Relaxed structures: Cu9Al4 with Ga on 2 of 16 Al sites

The cell and atoms relaxed within their starting symmetry. The learned potential PET-MAD chose the sites of any additives.

The crystal (Al14Cu36Ga2), relaxed in r2SCAN:
{"group": "Cmm2", "cell": {"a": 12.186, "b": 12.216, "c": 8.626}, "sites": [["Al", "4d", 0.1237, 0, 0.1254], ["Al", "4d", 0.1901, 0, 0.5346], ["Al", "4e", 0, 0.1914, 0.4639], ["Al", "8f", 0.1365, 0.3283, 0.1895], ["Al", "8f", 0.1729, 0.3626, 0.808], ["Cu", "2a", 0, 0, 0.3566], ["Cu", "2a", 0, 0, 0.6449], ["Cu", "2b", 0, 0.5, 0.1444], ["Cu", "2b", 0, 0.5, 0.8541], ["Cu", "4d", 0.1059, 0.5, 0.6044], ["Cu", "4d", 0.1704, 0, 0.8311], ["Cu", "4d", 0.1751, 0.5, 0.3248], ["Cu", "4d", 0.1832, 0.5, 0.0299], ["Cu", "4e", 0, 0.1687, 0.1703], ["Cu", "4e", 0, 0.3158, 0.9667], ["Cu", "4e", 0, 0.3277, 0.6723], ["Cu", "4e", 0, 0.3953, 0.3939], ["Cu", "8f", 0.1399, 0.1734, 0.6844], ["Cu", "8f", 0.1745, 0.1446, 0.3166], ["Cu", "8f", 0.1773, 0.3224, 0.5009], ["Cu", "8f", 0.1783, 0.1776, 0.0008], ["Ga", "4e", 0, 0.1199, 0.8822]]}
